Relaxed structures from a DFT study of the fcc Cu(111) / B20 PdAl(001) junction

They can include metastable forms and reference structures, such as a clean host or a free molecule. Learned potentials proposed many of the starting structures, and made any amorphous part.

One of the parted halves (85 Cu atoms), relaxed in r2SCAN with the first 34 atoms held:
85
Lattice="6.7851 0 0 -0.2389 13.9155 0 0 0 32" pbc="T T F"
Cu 2.732 0.56 6.5
Cu 0.323 1.379 6.5
Cu 4.7 2.197 6.5
Cu 2.291 3.016 6.5
Cu 6.667 3.834 6.5
Cu 4.258 4.653 6.5
Cu 1.85 5.472 6.5
Cu 6.226 6.29 6.5
Cu 3.817 7.109 6.5
Cu 1.408 7.927 6.5
Cu 5.785 8.746 6.5
Cu 3.376 9.564 6.5
Cu 0.967 10.383 6.5
Cu 5.343 11.202 6.5
Cu 2.935 12.02 6.5
Cu 0.526 12.839 6.5
Cu 4.902 13.657 6.5
Cu 1.311 0.285 8.562
Cu 5.687 1.103 8.562
Cu 3.278 1.922 8.562
Cu 0.869 2.74 8.562
Cu 5.246 3.559 8.562
Cu 2.837 4.377 8.562
Cu 0.428 5.196 8.562
Cu 4.804 6.014 8.562
Cu 2.395 6.833 8.562
Cu -0.013 7.652 8.562
Cu 4.363 8.47 8.562
Cu 1.954 9.289 8.562
Cu 6.331 10.107 8.562
Cu 3.922 10.926 8.562
Cu 1.513 11.744 8.562
Cu 5.889 12.563 8.562
Cu 3.48 13.381 8.562
Cu 6.673 0.014 10.613
Cu 4.264 0.832 10.613
Cu 1.855 1.651 10.613
Cu 6.231 2.469 10.613
Cu 3.823 3.288 10.613
Cu 1.414 4.106 10.613
Cu 5.79 4.925 10.613
Cu 3.381 5.744 10.613
Cu 0.972 6.562 10.613
Cu 5.349 7.381 10.613
Cu 2.94 8.199 10.613
Cu 0.531 9.018 10.613
Cu 4.907 9.836 10.613
Cu 2.499 10.655 10.613
Cu 0.09 11.473 10.613
Cu 4.466 12.292 10.613
Cu 2.057 13.111 10.613
Cu 2.841 0.562 12.666
Cu 0.432 1.38 12.666
Cu 4.808 2.199 12.666
Cu 2.4 3.017 12.666
Cu -0.009 3.836 12.666
Cu 4.367 4.655 12.666
Cu 1.958 5.473 12.666
Cu 6.335 6.292 12.666
Cu 3.926 7.11 12.666
Cu 1.517 7.929 12.666
Cu 5.893 8.747 12.666
Cu 3.484 9.566 12.666
Cu 1.076 10.384 12.666
Cu 5.452 11.203 12.666
Cu 3.043 12.022 12.666
Cu 0.634 12.84 12.666
Cu 5.011 13.659 12.666
Cu 1.417 0.284 14.703
Cu 5.793 1.103 14.703
Cu 3.384 1.921 14.703
Cu 0.976 2.74 14.703
Cu 5.352 3.558 14.703
Cu 2.943 4.377 14.703
Cu 0.535 5.195 14.703
Cu 4.911 6.014 14.703
Cu 2.502 6.832 14.703
Cu 0.093 7.651 14.703
Cu 4.469 8.47 14.703
Cu 2.061 9.288 14.703
Cu 6.437 10.107 14.703
Cu 4.028 10.925 14.703
Cu 1.619 11.744 14.703
Cu 5.996 12.562 14.703
Cu 3.587 13.381 14.703

One of the parted halves (32 Al and 32 Pd atoms), relaxed in r2SCAN with the first 24 atoms held:
64
Lattice="6.7851 0 0 -0.2389 13.9155 0 0 0 32" pbc="T T F"
Al 6.428 1.857 22.409
Pd 4.022 2.95 22.437
Al 2.976 5.336 22.409
Pd 0.569 6.429 22.437
Al 6.309 8.814 22.409
Pd 3.902 9.907 22.437
Al 2.857 12.293 22.409
Pd 0.45 13.386 22.437
Pd 3.058 0.494 23.872
Al 1.958 2.933 23.914
Pd 6.391 3.972 23.872
Al 5.291 6.412 23.914
Pd 2.939 7.451 23.872
Al 1.838 9.891 23.914
Pd 6.272 10.93 23.872
Al 5.171 13.37 23.914
Al 4.721 2.288 24.846
Al 1.269 5.767 24.846
Al 4.602 9.246 24.846
Al 1.149 12.725 24.846
Pd 0.343 1.195 24.873
Pd 3.676 4.674 24.873
Pd 0.223 8.153 24.873
Pd 3.556 11.632 24.873
Pd 4.547 7.098 16.75
Pd 4.666 0.139 16.751
Al 2.278 1.282 16.783
Pd 1.214 3.618 16.751
Al 5.611 4.762 16.782
Al 2.159 8.241 16.782
Pd 1.094 10.576 16.751
Al 5.491 11.719 16.783
Al 6.371 1.828 17.501
Al 2.919 5.308 17.501
Al 6.251 8.786 17.502
Al 2.799 12.265 17.501
Pd 4.022 2.94 17.57
Pd 0.57 6.419 17.57
Pd 3.902 9.898 17.57
Pd 0.45 13.377 17.57
Pd 3.028 0.498 19.096
Al 1.967 2.959 19.095
Pd 6.361 3.977 19.096
Al 5.3 6.438 19.095
Pd 2.908 7.456 19.095
Al 1.847 9.917 19.095
Pd 6.241 10.934 19.096
Al 5.18 13.396 19.095
Pd 0.331 1.222 20
Al 4.699 2.288 19.985
Pd 3.663 4.701 20
Al 1.247 5.767 19.984
Pd 0.211 8.179 20
Al 4.58 9.246 19.985
Pd 3.544 11.659 20
Al 1.128 12.724 19.984
Pd 4.77 0.179 21.476
Al 2.394 1.21 21.517
Pd 1.318 3.658 21.476
Al 5.727 4.689 21.517
Pd 4.651 7.137 21.476
Al 2.274 8.168 21.517
Pd 1.199 10.616 21.476
Al 5.607 11.647 21.517
